Relaxed crystal structures

Re5Ni (P-62m), relaxed in r2SCAN:
{"group": "P-62m", "cell": {"a": 4.726, "c": 4.347}, "sites": [["Ni", "1a", 0, 0, 0], ["Re", "2c", "1/3", "2/3", 0], ["Re", "3g", 0.3269, 0, 0.5]]}

Re2NiIr3 (P-62m), relaxed in r2SCAN:
{"group": "P-62m", "cell": {"a": 4.681, "c": 4.336}, "sites": [["Ni", "1a", 0, 0, 0], ["Re", "2c", "1/3", "2/3", 0], ["Ir", "3g", 0.3226, 0, 0.5]]}

ReNi2Ir3 (P-62m), relaxed in r2SCAN:
{"group": "P-62m", "cell": {"a": 4.636, "c": 4.233}, "sites": [["Re", "1a", 0, 0, 0], ["Ni", "2c", "1/3", "2/3", 0], ["Ir", "3g", 0.3368, 0, 0.5]]}

MoNiAs (P-62m), relaxed in r2SCAN:
{"group": "P-62m", "cell": {"a": 5.979, "c": 3.883}, "sites": [["Ni", "3f", 0.2469, 0, 0], ["Mo", "3g", 0.5804, 0, 0.5], ["As", "2c", "1/3", "2/3", 0], ["As", "1b", 0, 0, 0.5]]}

Ni3Pt3Ge2Si (P-62m), relaxed in r2SCAN:
{"group": "P-62m", "cell": {"a": 6.25, "c": 3.522}, "sites": [["Ni", "3f", 0.2509, 0, 0], ["Pt", "3g", 0.6167, 0, 0.5], ["Ge", "2c", "1/3", "2/3", 0], ["Si", "1b", 0, 0, 0.5]]}

Ta3Ni3Si2B (P-62m), relaxed in r2SCAN:
{"group": "P-62m", "cell": {"a": 6.046, "c": 3.577}, "sites": [["Ni", "3f", 0.2442, 0, 0], ["Ta", "3g", 0.6048, 0, 0.5], ["Si", "2c", "1/3", "2/3", 0], ["B", "1b", 0, 0, 0.5]]}

CrNiAs (P-62m), no spin, relaxed in r2SCAN:
{"group": "P-62m", "cell": {"a": 5.871, "c": 3.685}, "sites": [["Ni", "3f", 0.2487, 0, 0], ["Cr", "3g", 0.5829, 0, 0.5], ["As", "2c", "1/3", "2/3", 0], ["As", "1b", 0, 0, 0.5]]}
